Monoclinic K6Cu2IBr3 from first principles

This crystal was derived from Cs3AuI2 (Immm; itself a constructed crystal) by replacing 75% of the I by Br in an ordered pattern, then replacing Cs by K, then replacing Au by Cu.

Structure relaxed by HSE06 in our DFT code. Relaxed separately: r2SCAN (our DFT code), the machine-learned potential PET-MAD-S 1.6 and r2SCAN+D4 (our DFT code).

Computing times, on virtual CPUs of a shared Intel Xeon server
Method | k-points | One run
HSE06 (our DFT code) | 2×2×2 | 2.6 min on 1 CPU
r2SCAN (our DFT code) | 4×4×3 | 3.1 min on 2 CPUs
MS-B86bl (VASP) | 4×4×3 | not given
r2SCAN+D4 (our DFT code) | 4×4×3 | 2.2 min on 1 CPU
PET-MAD-S 1.6 | n/a | under 1 s on 1 CPU
One run is the wall time to compute the 12-atom cell from scratch, at fixed geometry with those k-points, plus any analysis of its bands, orbitals and charges, which differs between methods. Semilocal runs correct the energies, forces and stresses of HSE06 (our DFT code) for a coarse k-mesh, and a single run's time leaves them out.

Spin-orbit coupling is left out of the properties listed below, though the crystal holds I. The formation energy's elemental references include the Br2 molecule and the I2 molecule. The HSE06 k-mesh is coarse, which can put its gap about 0.05 eV off.

The crystal is monoclinic, C2 (No. 5), with a = 8.362 Å, b = 14.584 Å, c = 8.353 Å, β = 109.7°. Its sites are Br 2b (0, 0.9160, 1/2), 2b (0, 0.5821, 1/2), 2a (0, 0.0843, 0); I 2a (0, 0.4144, 0); K 4c (0.258, 0.2440, 0.256), 4c (0.242, 0.0819, 0.744), 4c (0.240, 0.9245, 0.256); Cu 2b (0, 0.2524, 1/2), 2a (0, 0.7501, 0).

Property | HSE06 | r2SCAN | PET-MAD-S 1.6 | r2SCAN+D4
Band gap (eV) | 2.60 | 2.52 | n/a | 2.53
Formation energy (eV/atom) | −1.069 | −1.111 | −1.128 | −1.110
Volume per atom (Å³) | 39.95 | 38.33 | 38.24 | 37.77
Bulk modulus (GPa) | n/a | n/a | 12 | n/a
Harmonic-mean electron mass (m_e) | n/a | 0.907 | n/a | 0.915
Shear modulus (GPa) | n/a | n/a | 7 | n/a

At 0 K, HSE06 finds no imaginary vibration at the zone centre.